Relaxed structures from a DFT study of these cases:
- the reaction O-[C4H12NSi]* + Hf(NEtMe)4 → O-Hf(NEtMe)3* + [C4H12NSi]NEtMe (Hf(NEtMe)4 = tetrakis(ethylmethylamido)hafnium) at a full inhibitor layer of bis(dimethylamino)dimethylsilane (bound by SiMe2(NMe2)2 + H* → SiC4H12N* + C2H7N; 2.1 per nm²) on amorphous SiO2 with 4.1 OH per nm²
- the reaction O-H* + Hf(NEtMe)4 → O-Hf(NEtMe)3* + HNEtMe (Hf(NEtMe)4 = tetrakis(ethylmethylamido)hafnium) at a full inhibitor layer of bis(dimethylamino)dimethylsilane (bound by SiMe2(NMe2)2 + H* → SiC4H12N* + C2H7N; 2.1 per nm²), less one molecule per cell, on amorphous SiO2 with 4.1 OH per nm²
- tetrakis(ethylmethylamido)hafnium adsorbed on a full inhibitor layer of bis(dimethylamino)dimethylsilane (bound by SiMe2(NMe2)2 + H* → SiC4H12N* + C2H7N; 2.1 per nm²), less one molecule per cell, on amorphous SiO2 with 4.1 OH per nm²
- the reaction O-[C4H12NSi]* + Hf(NEtMe)4 → O-Hf(NEtMe)3* + [C4H12NSi]NEtMe (Hf(NEtMe)4 = tetrakis(ethylmethylamido)hafnium) at a full inhibitor layer of bis(dimethylamino)dimethylsilane (bound by SiMe2(NMe2)2 + H* → SiC4H12N* + C2H7N; 2.1 per nm²), less one molecule per cell, on amorphous SiO2 with 4.1 OH per nm²
- the reaction O-H* + Hf(NEtMe)4 → O-Hf(NEtMe)3* + HNEtMe (Hf(NEtMe)4 = tetrakis(ethylmethylamido)hafnium) at a full inhibitor layer of bis(dimethylamino)dimethylsilane (bound by SiMe2(NMe2)2 + H* → SiC4H12N* + C2H7N; 2.1 per nm²) on amorphous SiO2 with 4.1 OH per nm²
- tetrakis(ethylmethylamido)hafnium adsorbed on a full inhibitor layer of bis(dimethylamino)dimethylsilane (bound by SiMe2(NMe2)2 + H* → SiC4H12N* + C2H7N; 2.1 per nm²) on amorphous SiO2 with 4.1 OH per nm²

They can include metastable forms and reference structures, such as a clean host or a free molecule. Learned potentials proposed many of the starting structures, and made any amorphous part.

A slab (C24H77HfN7O60Si32), relaxed in r2SCAN+rVV10 with the first 34 atoms held:
201
Lattice="12.0481 0 0 -0.1842 12.0409 0 0 0 32.5" pbc="T T F"
H 6.495 8.504 6
H 1.397 2.37 6.221
H 5.891 4.253 6.189
H 11.44 11.547 6.236
O 0.269 11.591 6.618
O 0.771 2.226 6.933
O 8.161 3.645 7.092
H 10.633 4.226 7.212
Si 6.606 3.958 7.436
Si 6.571 8.685 7.449
Si 0.771 0.764 7.654
O 7.192 10.182 7.744
H 2.94 4.14 7.884
Si 9.444 3.98 8.027
O 5.941 2.668 8.148
O 7.549 7.546 8.092
O 5.076 8.57 8.086
O 2.237 0.405 8.21
O 6.488 5.182 8.481
O 9.145 0.083 8.704
O 11.695 0.874 8.784
O 9.067 5.368 8.81
O 3.884 10.753 8.875
O 9.703 2.679 8.951
Si 7.654 6.183 8.968
Si 7.948 10.878 9.001
Si 3.326 0.06 9.347
Si 10.2 1.178 9.301
Si 4.285 9.267 9.312
O 8.806 9.659 9.647
O 2.968 8.441 9.835
O 6.863 11.426 10.101
O 5.329 9.28 10.562
O 2.308 11.819 10.685
Si 2.991 4.295 9.334
O 2.94 5.889 9.491
O 4.476 1.17 9.667
Si 5.371 2.526 9.69
O 4.37 3.755 9.985
O 1.776 3.586 10.149
O 7.324 6.472 10.518
Si 2.823 7.031 10.597
O 10.327 1.076 10.9
O 6.505 2.66 10.886
Si 9.203 9.488 11.212
O 1.406 6.813 11.371
O 10.688 10.039 11.422
O 11.742 3.217 11.628
O 4.143 7.026 11.557
Si 1.314 3.307 11.68
Si 7.091 11.488 11.701
O 9.021 7.982 11.751
O 9.055 3.14 11.908
Si 4.976 8.391 11.906
O 7.938 0.859 12.025
Si 10.468 2.284 11.965
Si 7.683 7.083 11.963
Si 2.033 0.316 12.132
Si 7.579 2.418 12.107
O 8.183 10.372 12.107
O 2.036 1.946 12.211
O 0.321 11.896 12.299
O 6.414 7.96 12.512
O 1.723 4.573 12.642
Si 11.509 10.602 12.69
O 5.835 11.316 12.698
Si 1.185 6.101 12.828
O 3.966 9.228 12.844
O 7.993 5.929 13.026
O 0.479 9.386 13.022
O 2.789 11.628 13.228
O 10.723 1.701 13.436
H 5.046 5.978 13.403
O 11.758 6.034 13.523
O 7.167 2.701 13.66
H 9.339 3.829 13.67
O 1.94 7.171 13.815
Si 3.375 10.285 13.921
O 10.491 11.101 13.866
H 5.25 4.335 13.972
Si 1.157 8.554 14.233
H 7.924 10.232 14.234
C 4.893 5.327 14.258
H 3.816 5.26 14.432
Si 5.949 11.26 14.354
Si 10.284 0.54 14.48
O 9.399 4.272 14.527
Si 8.567 5.665 14.528
H 2.174 2.938 14.593
O 8.704 0.722 14.688
H 0.424 2.809 14.845
O 7.13 10.244 14.779
O 6.177 0.703 14.949
O 9.664 6.814 14.915
O 2.26 9.551 14.85
O 4.57 10.653 14.917
Si 7.445 1.722 15.009
Si 11.268 6.648 14.979
O -0.096 8.129 15.163
H 3.64 1.261 15.274
C 1.4 2.652 15.308
H 5.953 8.323 15.341
O 7.384 5.696 15.599
N 1.577 1.25 15.683
Si 5.75 5.936 15.787
O 10.989 0.748 15.894
H 5 3.286 15.867
C 2.952 0.976 16.074
H 1.475 3.341 16.164
C 5.553 7.731 16.164
O 11.762 5.836 16.291
H 4.52 8.038 16.337
H 2.911 11.955 16.268
O 7.549 2.392 16.438
H 0.137 10.205 16.464
H 2.579 6.901 16.612
Si 0.352 0.63 16.729
H 3.543 3.724 16.771
C 4.64 3.679 16.815
H 8.269 10.616 16.773
H 9.516 3.745 16.897
H 3.249 1.526 16.976
H 6.139 8.001 17.047
H 1.692 8.387 16.985
N 5.204 4.98 17.11
H 9.78 7.592 17.13
H 5.925 10.386 17.155
C 0.478 10.91 17.221
H 9.408 5.469 17.291
C 1.931 7.389 17.345
H 1.528 10.702 17.435
H 4.917 2.965 17.591
H 7.399 4.268 17.637
H 9.169 11.92 17.553
C 9.382 4.46 17.706
Si 0.4 6.389 17.71
C 8.374 11.182 17.706
H 10.454 9.092 17.774
H 11.846 2.676 17.95
C 10.178 8.061 18.028
H -0.088 10.709 18.134
C 6.017 10.898 18.122
N 7.126 11.833 18.085
C 0.087 1.665 18.236
H 1.534 4.243 18.233
C 4.65 5.502 18.344
H 3.559 5.57 18.29
H 2.516 7.515 18.26
H 5.087 11.455 18.261
N 8.1 4.207 18.383
H 10.208 4.371 18.405
Hf 7.553 1.776 18.485
H 8.729 10.495 18.484
H 4.433 1.232 18.58
H 7.583 6.224 18.636
H 5.047 6.491 18.573
N 11.279 7.307 18.589
H 11.313 1.249 18.822
C 0.932 4.966 18.787
H 9.359 8.113 18.759
H 0.973 1.728 18.873
H 6.98 9.174 19.058
H 4.884 4.831 19.179
H 5.222 9.204 19.209
C 6.119 9.83 19.213
H 0.103 4.432 19.25
C 7.737 5.34 19.273
C 4.567 1.669 19.572
H 3.876 2.531 19.62
H 1.565 5.347 19.592
N 5.941 2.125 19.695
H 6.779 5.099 19.727
H 0.062 8.911 19.722
C 11.73 7.885 19.845
H 10.436 11.216 19.82
N 9.035 1.507 19.92
H 9.926 3.406 20.01
H 9.726 5.904 19.952
H 6.216 10.282 20.203
H 0.476 7.284 20.291
H 8.032 11.673 20.349
H 3.142 0.257 20.37
C 8.734 5.7 20.359
C 4.137 0.639 20.614
C 9.855 2.494 20.59
H 10.903 7.926 20.563
H 4.649 11.84 20.634
C 8.996 0.288 20.736
H 10.881 2.148 20.765
H 8.386 6.613 20.849
C 10.12 11.541 20.813
C 6.191 2.738 20.991
H 7.18 3.197 21.019
H 8.813 4.928 21.123
H 5.449 3.525 21.205
H 11.119 0.076 21.256
H 9.977 10.649 21.429
H 4.089 1.068 21.615
H 9.439 2.755 21.579
H 8.694 0.56 21.763
H 6.148 2.016 21.816

A slab (C21H68HfN6O60Si32), relaxed in r2SCAN+rVV10 with the first 34 atoms held:
188
Lattice="12.0481 0 0 -0.1842 12.0409 0 0 0 32.5" pbc="T T F"
H 6.495 8.504 6
H 1.397 2.37 6.221
H 5.891 4.253 6.189
H 11.44 11.547 6.236
O 0.269 11.591 6.618
O 0.771 2.226 6.933
O 8.161 3.645 7.092
H 10.633 4.226 7.212
Si 6.606 3.958 7.436
Si 6.571 8.685 7.449
Si 0.771 0.764 7.654
O 7.192 10.182 7.744
H 2.94 4.14 7.884
Si 9.444 3.98 8.027
O 5.941 2.668 8.148
O 7.549 7.546 8.092
O 5.076 8.57 8.086
O 2.237 0.405 8.21
O 6.488 5.182 8.481
O 9.145 0.083 8.704
O 11.695 0.874 8.784
O 9.067 5.368 8.81
O 3.884 10.753 8.875
O 9.703 2.679 8.951
Si 7.654 6.183 8.968
Si 7.948 10.878 9.001
Si 3.326 0.06 9.347
Si 10.2 1.178 9.301
Si 4.285 9.267 9.312
O 8.806 9.659 9.647
O 2.968 8.441 9.835
O 6.863 11.426 10.101
O 5.329 9.28 10.562
O 2.308 11.819 10.685
Si 3.004 4.305 9.334
O 2.951 5.895 9.511
O 4.471 1.171 9.666
Si 5.367 2.524 9.678
O 4.381 3.759 9.984
O 1.793 3.586 10.14
O 7.328 6.457 10.524
Si 2.815 7.04 10.614
O 6.526 2.646 10.837
O 10.324 1.081 10.901
Si 9.195 9.481 11.214
O 1.384 6.837 11.368
O 10.675 10.041 11.434
O 11.739 3.253 11.563
O 4.117 7.039 11.6
Si 1.309 3.329 11.665
Si 7.094 11.491 11.702
O 9.06 3.163 11.845
O 9.013 7.974 11.753
Si 10.473 2.323 11.931
Si 4.97 8.401 11.916
Si 7.676 7.073 11.973
Si 2.011 0.327 12.119
O 7.93 0.865 12.063
Si 7.596 2.44 12.054
O 8.174 10.365 12.107
O 2.011 1.96 12.213
O 0.295 11.925 12.291
O 6.41 7.96 12.509
O 1.697 4.6 12.629
Si 11.463 10.648 12.704
O 5.836 11.289 12.69
Si 1.15 6.128 12.828
O 3.98 9.267 12.851
O 7.965 5.932 13.061
O 0.435 9.447 13.08
O 2.738 11.639 13.241
O 10.748 1.802 13.419
O 11.726 6.067 13.53
O 7.153 2.791 13.574
H 5.104 5.188 13.67
H 9.458 3.896 13.835
O 1.912 7.201 13.806
O 10.414 11.202 13.828
Si 3.373 10.31 13.929
H 7.906 10.216 14.248
Si 1.138 8.582 14.254
Si 5.951 11.292 14.345
Si 10.332 0.654 14.491
H 3.102 1.83 14.624
H 1.037 3.24 14.577
Si 8.517 5.731 14.587
O 9.308 4.313 14.689
C 4.791 4.918 14.683
H 3.715 5.099 14.743
O 8.779 0.955 14.81
H 4.967 3.848 14.81
O 7.156 10.339 14.84
O 6.203 0.761 14.854
Si 7.408 1.847 14.919
O 9.625 6.897 14.891
H 5.802 8.208 14.906
O 2.275 9.551 14.854
O 4.552 10.741 14.926
Si 11.221 6.695 14.987
O -0.094 8.148 15.198
H 4.213 7.867 15.608
C 2.976 1.651 15.698
C 1.118 3.203 15.668
O 7.353 5.832 15.67
C 5.29 7.744 15.746
O 11.217 0.768 15.804
H 3.256 0.619 15.899
Si 5.716 5.949 15.919
H 1.776 4.025 15.977
N 1.619 1.919 16.122
H 0.128 3.41 16.077
H 3.697 2.293 16.219
O 7.272 2.574 16.326
O 11.664 5.839 16.282
H 5.568 8.313 16.637
H 2.453 6.789 16.706
Si 0.47 0.872 16.827
H 0.28 10.455 16.77
H 8.837 10.934 16.774
H 1.949 11.014 16.781
H 3.694 4.306 16.982
H 1.733 8.342 17.15
C 0.956 11.214 17.177
H 9.493 0.459 17.439
N 5.401 5.404 17.519
C 1.861 7.307 17.467
H 6.897 9.881 17.533
H 9.45 6.532 17.596
Si 0.242 6.417 17.721
C 8.794 11.565 17.673
H 4.568 0.543 17.847
C 4.211 4.657 17.874
H 9.23 8.261 17.865
H 8.046 4.359 18.011
N 7.423 11.822 18.073
Hf 7.179 1.755 18.178
H 11.141 2.411 18.212
H 1.22 4.208 18.334
C 9.706 7.353 18.263
C 6.689 10.597 18.342
H 5.616 10.801 18.3
H 0.988 11.061 18.258
C 11.808 1.568 18.399
H 3.506 5.274 18.447
H 6.843 6.686 18.354
H 2.463 7.309 18.379
N 11.141 7.524 18.356
H 4.464 3.781 18.477
H 9.737 4.26 18.491
H 9.38 11.07 18.462
H 3.46 1.708 18.551
C 5.927 6.161 18.636
C 4.302 1.036 18.793
C 0.571 4.946 18.812
H 11.227 0.805 18.923
C 8.709 4.119 18.851
H 5.205 6.909 19.005
H 11.068 9.521 19.012
H 0.555 1.902 19.069
H 11.708 4.44 19.126
H 9.255 7.148 19.246
N 5.454 1.801 19.251
N 8.48 2.768 19.341
C 11.512 8.557 19.298
H 0.546 8.69 19.327
H 2.921 11.35 19.313
H 6.171 5.499 19.475
H 8.527 4.862 19.639
H 1.078 5.295 19.717
C 7.028 9.96 19.687
H 6.465 9.034 19.826
H 8.09 9.715 19.758
C 3.635 12.023 19.79
H 4.472 11.428 20.161
H 11.169 8.326 20.318
H 9.267 0.34 20.39
H 10.284 2.637 20.41
C 5.229 2.461 20.524
H 4.309 3.065 20.509
H 6.783 10.64 20.506
H 3.322 0.442 20.645
C 9.203 2.498 20.564
H 6.064 3.125 20.75
C 8.94 1.103 21.099
H 7.872 0.953 21.281
H 8.908 3.242 21.323
H 5.135 1.748 21.353
H 9.47 0.946 22.039

A slab (C12H45N3O60Si32), relaxed in r2SCAN+rVV10 with the first 34 atoms held:
152
Lattice="12.0481 0 0 -0.1842 12.0409 0 0 0 27.5" pbc="T T F"
H 6.495 8.504 6
H 1.397 2.37 6.221
H 5.891 4.253 6.189
H 11.44 11.547 6.235
O 0.269 11.591 6.618
O 0.771 2.226 6.933
O 8.161 3.645 7.092
H 10.633 4.226 7.212
Si 6.606 3.958 7.436
Si 6.571 8.685 7.449
Si 0.771 0.764 7.654
O 7.192 10.182 7.743
H 2.94 4.14 7.884
Si 9.444 3.98 8.027
O 5.941 2.668 8.148
O 7.549 7.546 8.092
O 5.076 8.57 8.086
O 2.237 0.405 8.21
O 6.488 5.182 8.481
O 9.145 0.083 8.704
O 11.695 0.874 8.784
O 9.067 5.368 8.81
O 3.884 10.753 8.875
O 9.703 2.679 8.951
Si 7.654 6.183 8.968
Si 7.948 10.878 9
Si 3.326 0.06 9.347
Si 10.2 1.178 9.301
Si 4.285 9.267 9.312
O 8.806 9.659 9.647
O 2.968 8.441 9.835
O 6.863 11.426 10.101
O 5.329 9.28 10.562
O 2.308 11.819 10.685
Si 3.022 4.298 9.334
O 3.029 5.893 9.471
O 4.477 1.161 9.663
Si 5.37 2.512 9.667
O 4.389 3.742 9.994
O 1.81 3.608 10.164
O 7.319 6.458 10.523
Si 2.852 7.024 10.58
O 6.562 2.629 10.781
O 10.337 1.07 10.901
Si 9.191 9.478 11.215
O 1.409 6.797 11.281
O 10.673 10.023 11.452
O 11.745 3.231 11.557
O 4.132 7.041 11.591
Si 1.312 3.317 11.682
O 9.013 7.97 11.743
Si 7.091 11.487 11.707
Si 10.495 2.295 11.946
O 9.079 3.145 11.866
Si 4.971 8.407 11.923
O 7.97 0.851 12.027
Si 7.608 2.415 12.003
Si 7.671 7.084 11.967
Si 2.005 0.301 12.133
O 8.149 10.343 12.108
O 1.996 1.935 12.222
O 0.301 11.863 12.314
O 6.409 7.966 12.519
O 1.665 4.588 12.654
Si 1.136 6.134 12.743
Si 11.429 10.622 12.747
O 5.844 11.36 12.727
O 3.994 9.264 12.878
O 7.975 5.957 13.061
O 0.318 9.401 13.237
O 11.654 6.189 13.292
O 2.722 11.611 13.265
O 10.777 1.775 13.436
O 7.071 2.765 13.488
H 9.335 3.855 13.627
H 4.958 5.565 13.625
O 1.905 7.178 13.743
O 10.346 11.207 13.817
Si 3.359 10.288 13.967
Si 1.126 8.506 14.32
H 7.9 10.267 14.295
Si 5.933 11.335 14.387
Si 10.284 0.652 14.497
H 4.939 4.013 14.456
O 9.294 4.216 14.522
C 4.735 5.078 14.578
Si 8.547 5.659 14.553
O 8.727 0.99 14.766
H 3.665 5.205 14.759
Si 7.375 1.893 14.862
Si 11.285 6.522 14.873
O 2.271 9.498 14.887
O 7.137 10.375 14.874
O 4.54 10.752 14.946
O 6.196 0.792 14.961
O 9.684 6.751 14.977
H 5.888 8.177 15.153
O -0.012 7.924 15.315
O 7.367 5.619 15.637
O 11.872 5.348 15.779
O 11.118 0.71 15.856
Si 5.725 5.849 15.944
C 5.486 7.681 16.038
H 7.517 3.723 16.145
H 4.422 7.923 16.112
O 7.281 2.787 16.187
H 10.501 9.677 16.26
H 1.581 3.155 16.603
H 4.16 3.554 16.645
H 8.994 10.489 16.68
H 5.988 8.129 16.899
H 1.153 10.981 16.86
C 10.022 10.313 17.008
H 0.003 2.635 17.174
H 2.523 6.043 17.188
Si 10.971 11.889 17.291
C 0.83 3.315 17.381
Si 0.272 5.077 17.361
N 5.358 5.09 17.427
C 4.615 3.857 17.587
H 9.028 4.982 17.62
H 1.369 7.3 17.632
H 1.47 0.465 17.726
H 8.504 0.509 17.718
C 0.714 11.579 17.662
H 10.046 3.535 17.758
C 1.642 6.257 17.801
H 5.26 3.036 17.924
H 9.972 9.745 17.941
C 9.795 4.486 18.234
H 1.269 3.045 18.344
H 3.811 3.988 18.324
H 9.931 7.168 18.323
N 10.974 5.318 18.398
N 10.425 0.753 18.545
H 6.555 6.441 18.509
C 8.979 0.849 18.639
H 0.848 11.027 18.595
C 5.968 5.533 18.665
H 8.659 1.884 18.799
H 1.941 6.147 18.846
C 10.639 6.614 18.958
H 6.642 4.767 19.074
H 11.532 7.225 19.085
H 9.339 4.268 19.208
H 5.207 5.749 19.427
H 8.587 0.243 19.469
H 0.131 1.137 19.627
C 11.103 1.281 19.708
H 10.918 2.357 19.827
H 10.172 6.493 19.943
H 10.763 0.784 20.628

A slab (C12H45N3O60Si32), relaxed in r2SCAN+rVV10 with the first 34 atoms held:
152
Lattice="12.0481 0 0 -0.1842 12.0409 0 0 0 27.5" pbc="T T F"
H 6.495 8.504 6
H 1.397 2.37 6.221
H 5.891 4.253 6.189
H 11.44 11.547 6.235
O 0.269 11.591 6.618
O 0.771 2.226 6.933
O 8.161 3.645 7.092
H 10.633 4.226 7.212
Si 6.606 3.958 7.436
Si 6.571 8.685 7.449
Si 0.771 0.764 7.654
O 7.192 10.182 7.743
H 2.94 4.14 7.884
Si 9.444 3.98 8.027
O 5.941 2.668 8.148
O 7.549 7.546 8.092
O 5.076 8.57 8.086
O 2.237 0.405 8.21
O 6.488 5.182 8.481
O 9.145 0.083 8.704
O 11.695 0.874 8.784
O 9.067 5.368 8.81
O 3.884 10.753 8.875
O 9.703 2.679 8.951
Si 7.654 6.183 8.968
Si 7.948 10.878 9
Si 3.326 0.06 9.347
Si 10.2 1.178 9.301
Si 4.285 9.267 9.312
O 8.806 9.659 9.647
O 2.968 8.441 9.835
O 6.863 11.426 10.101
O 5.329 9.28 10.562
O 2.308 11.819 10.685
Si 3.013 4.297 9.332
O 3.028 5.894 9.463
O 4.472 1.162 9.659
Si 5.364 2.513 9.666
O 4.378 3.741 9.991
O 1.797 3.617 10.165
O 7.31 6.462 10.518
Si 2.859 7.023 10.572
O 6.532 2.626 10.796
O 10.345 1.087 10.903
Si 9.181 9.472 11.216
O 1.414 6.8 11.273
O 10.669 10.006 11.453
O 11.726 3.259 11.563
O 4.135 7.039 11.586
Si 1.29 3.32 11.677
Si 7.091 11.498 11.706
O 9.047 3.161 11.769
O 9.004 7.965 11.752
Si 10.453 2.341 11.937
Si 4.979 8.401 11.922
O 7.958 0.863 12.038
Si 7.608 2.437 11.998
Si 7.673 7.06 11.966
Si 1.998 0.301 12.128
O 8.148 10.348 12.106
O 1.974 1.936 12.218
O 0.301 11.849 12.313
O 6.41 7.94 12.525
O 1.655 4.589 12.657
Si 1.138 6.137 12.728
Si 11.424 10.614 12.742
O 5.841 11.357 12.723
O 4.002 9.258 12.881
O 7.987 5.896 13.023
O 0.306 9.389 13.246
O 11.65 6.217 13.261
O 2.718 11.61 13.261
O 10.751 1.79 13.421
O 7.09 2.785 13.494
H 4.979 5.557 13.511
O 1.905 7.17 13.744
O 10.346 11.203 13.814
Si 3.363 10.289 13.96
H 4.915 4 14.328
Si 1.132 8.502 14.316
H 7.893 10.273 14.301
Si 5.93 11.344 14.382
Si 10.279 0.655 14.471
O 9.333 4.17 14.529
C 4.727 5.068 14.455
Si 8.561 5.605 14.51
H 3.656 5.213 14.613
O 8.723 0.96 14.77
Si 7.392 1.894 14.85
Si 11.258 6.551 14.827
O 6.197 0.804 14.947
O 9.656 6.755 14.914
O 2.274 9.493 14.882
O 7.123 10.37 14.873
O 4.535 10.762 14.944
H 10.179 4.13 14.993
H 5.887 8.161 15.156
O -0.004 7.906 15.321
O 7.347 5.558 15.562
O 11.742 5.301 15.721
O 11.125 0.734 15.828
Si 5.704 5.798 15.849
C 5.474 7.627 16.013
H 7.47 3.73 16.122
H 4.411 7.871 16.089
O 7.337 2.774 16.19
H 10.472 9.705 16.235
H 1.448 3.08 16.449
H 4.022 3.558 16.476
H 8.99 10.541 16.686
H 2.489 6.03 16.835
H 1.166 11.005 16.775
H 5.969 8.031 16.899
C 10.021 10.347 16.994
H 11.991 2.63 17.241
C 0.801 3.301 17.302
N 5.32 4.986 17.303
Si 0.281 5.072 17.282
Si 10.996 11.912 17.257
C 4.532 3.776 17.413
H 1.438 7.276 17.513
C 1.709 6.222 17.578
C 0.74 11.58 17.601
H 1.506 0.459 17.688
H 8.544 0.561 17.729
H 5.155 2.909 17.664
H 9.074 5.166 17.67
H 10.003 3.656 17.752
H 9.981 9.781 17.928
H 1.349 3.07 18.217
H 3.768 3.889 18.194
C 9.827 4.612 18.251
N 11.061 5.365 18.397
H 6.622 6.205 18.418
H 10.152 7.286 18.412
N 10.481 0.783 18.527
C 6.01 5.308 18.535
H 0.88 10.999 18.515
C 9.038 0.907 18.638
H 2.154 6.043 18.56
H 8.738 1.951 18.783
H 6.674 4.488 18.846
C 10.831 6.66 19.009
H 11.77 7.199 19.136
H 9.389 4.395 19.233
H 5.3 5.49 19.353
H 8.648 0.323 19.483
H 0.208 1.154 19.58
C 11.183 1.306 19.677
H 11.009 2.384 19.798
H 10.378 6.535 19.999
H 10.853 0.814 20.604

A slab (C24H77HfN7O60Si32), relaxed in r2SCAN+rVV10 with the first 34 atoms held:
201
Lattice="12.0481 0 0 -0.1842 12.0409 0 0 0 32.5" pbc="T T F"
H 6.495 8.504 6
H 1.397 2.37 6.221
H 5.891 4.253 6.189
H 11.44 11.547 6.236
O 0.269 11.591 6.618
O 0.771 2.226 6.933
O 8.161 3.645 7.092
H 10.633 4.226 7.212
Si 6.606 3.958 7.436
Si 6.571 8.685 7.449
Si 0.771 0.764 7.654
O 7.192 10.182 7.744
H 2.94 4.14 7.884
Si 9.444 3.98 8.027
O 5.941 2.668 8.148
O 7.549 7.546 8.092
O 5.076 8.57 8.086
O 2.237 0.405 8.21
O 6.488 5.182 8.481
O 9.145 0.083 8.704
O 11.695 0.874 8.784
O 9.067 5.368 8.81
O 3.884 10.753 8.875
O 9.703 2.679 8.951
Si 7.654 6.183 8.968
Si 7.948 10.878 9.001
Si 3.326 0.06 9.347
Si 10.2 1.178 9.301
Si 4.285 9.267 9.312
O 8.806 9.659 9.647
O 2.968 8.441 9.835
O 6.863 11.426 10.101
O 5.329 9.28 10.562
O 2.308 11.819 10.685
Si 3.008 4.299 9.338
O 3 5.895 9.486
O 4.478 1.162 9.665
Si 5.369 2.517 9.661
O 4.378 3.74 9.995
O 1.79 3.614 10.167
O 7.35 6.449 10.533
Si 2.83 7.028 10.596
O 6.601 2.654 10.725
O 10.354 1.084 10.909
Si 9.174 9.51 11.229
O 1.396 6.777 11.33
O 10.632 10.106 11.49
O 4.121 7.04 11.597
O 11.789 3.194 11.664
Si 1.355 3.312 11.704
Si 7.073 11.524 11.696
O 9.024 7.996 11.757
O 9.123 3.146 11.893
Si 4.983 8.394 11.909
O 7.975 0.878 12.002
Si 10.52 2.26 12.018
Si 7.634 2.449 11.959
Si 7.696 7.084 11.974
Si 2.012 0.321 12.125
O 8.106 10.357 12.114
O 2.085 1.948 12.212
O 0.284 11.966 12.321
O 6.419 7.953 12.502
O 1.76 4.576 12.668
O 5.791 11.444 12.672
Si 1.187 6.097 12.807
Si 11.422 10.713 12.766
O 4.041 9.286 12.857
O 8.001 5.977 13.093
O 0.414 9.514 13.124
O 2.722 11.617 13.247
O 7.017 2.841 13.395
O 10.751 1.756 13.531
O 11.763 6.02 13.506
H 9.413 3.848 13.747
O 1.92 7.212 13.751
Si 3.392 10.307 13.929
O 10.373 11.243 13.898
H 7.864 10.381 14.141
H 5.115 4.957 14.2
Si 1.146 8.584 14.225
Si 5.896 11.433 14.329
Si 10.199 0.664 14.643
O 9.272 4.229 14.623
Si 8.578 5.7 14.586
O 8.623 1.086 14.72
Si 7.276 1.983 14.778
H 5.699 8.088 14.751
O 2.335 9.482 14.831
O 7.141 10.514 14.765
O 6.088 0.893 14.895
O 4.542 10.8 14.927
Si 11.337 6.623 14.99
O 9.733 6.778 14.958
H 2.715 1.51 15.092
H 0.975 1.857 15.115
C 4.763 5.037 15.233
H 3.752 5.451 15.206
O -0.068 8.114 15.174
H 4.706 4.023 15.635
C 1.894 1.895 15.704
O 7.446 5.726 15.721
C 5.59 7.922 15.821
H 0.526 11.188 15.758
H 2.104 2.947 15.898
H 7.477 3.82 16.014
O 10.81 0.668 16.102
O 7.082 2.939 16.05
H 4.577 8.219 16.105
H 8.552 9.398 16.096
O 11.919 5.779 16.236
Si 5.892 6.147 16.212
H 6.292 8.596 16.312
H 10.215 9.807 16.438
H 1.774 10.446 16.753
C 0.959 11.159 16.756
H 11.522 2.688 16.898
C 9.244 9.612 16.919
H 1.904 8.234 17.025
Si 1.743 0.817 17.218
H 9.521 7.486 17.169
H 6.756 10.624 17.216
H 5.124 1.451 17.283
H 8.794 1.875 17.295
H 2.379 4.364 17.259
H 3.088 5.962 17.425
H 0.203 10.727 17.42
H 3.835 2.63 17.547
N 8.816 10.804 17.637
Si 0.651 6.19 17.656
H 0.341 8.668 17.744
H 5.928 3.853 17.836
H 10.003 5.12 17.757
C 2.293 5.308 17.792
C 1.169 7.965 17.785
C 9.368 8.367 17.788
N 3.29 0.635 17.942
C 4.269 1.703 17.924
C 11.952 2.78 17.893
H 0.637 3.58 17.882
N 5.76 5.948 17.904
H 4.55 11.144 17.884
Hf 10.49 0.065 18.13
C 7.441 10.752 18.066
N 0.495 1.499 18.326
C 8.527 2.088 18.334
H 7.461 1.844 18.44
H 5.567 7.996 18.36
H 8.456 8.199 18.365
H 8.631 3.173 18.459
H 10.201 8.451 18.486
H 2.961 10.634 18.459
C 3.677 11.454 18.473
H 11.163 3.051 18.592
C 5.839 4.661 18.561
H 7.167 11.679 18.575
H 2.515 5.111 18.844
C 10.226 5.394 18.789
H 1.668 8.084 18.753
H 7.237 9.929 18.771
H 4.657 1.907 18.933
N 11.597 5.83 18.921
C 5.645 7.031 18.857
H 9.519 6.175 19.098
N 9.355 1.312 19.231
H 4.946 4.477 19.175
H 6.713 4.61 19.227
H 1.106 10.669 19.312
H 10.04 4.52 19.422
H 4.751 6.899 19.484
H 6.513 7.066 19.532
H 4.008 11.59 19.513
H 2.599 2.864 19.618
N 11.092 10.901 19.656
C 0.863 1.565 19.764
H 1.428 0.668 20.006
H 1.109 3.706 20.065
C 0.349 10.428 20.055
C 1.672 2.781 20.187
H 0.352 9.333 20.179
H 11.984 1.524 20.348
C 11.922 6.207 20.281
H 10.019 9.209 20.341
H 9.097 10.694 20.266
H 0.932 6.463 20.38
C 10.08 10.294 20.526
C 8.938 1.379 20.615
H 11.335 7.075 20.618
H 7.884 1.057 20.696
H 8.455 3.503 20.77
H 11.718 5.382 20.976
H 0.688 10.852 21.011
H 9.531 0.667 21.186
H 1.932 2.685 21.244
H 10.114 3.093 21.229
C 9.076 2.753 21.263
C 10.327 10.488 22.025
H 8.768 2.706 22.31
H 10.57 11.525 22.266
H 11.15 9.867 22.381
H 9.435 10.205 22.587
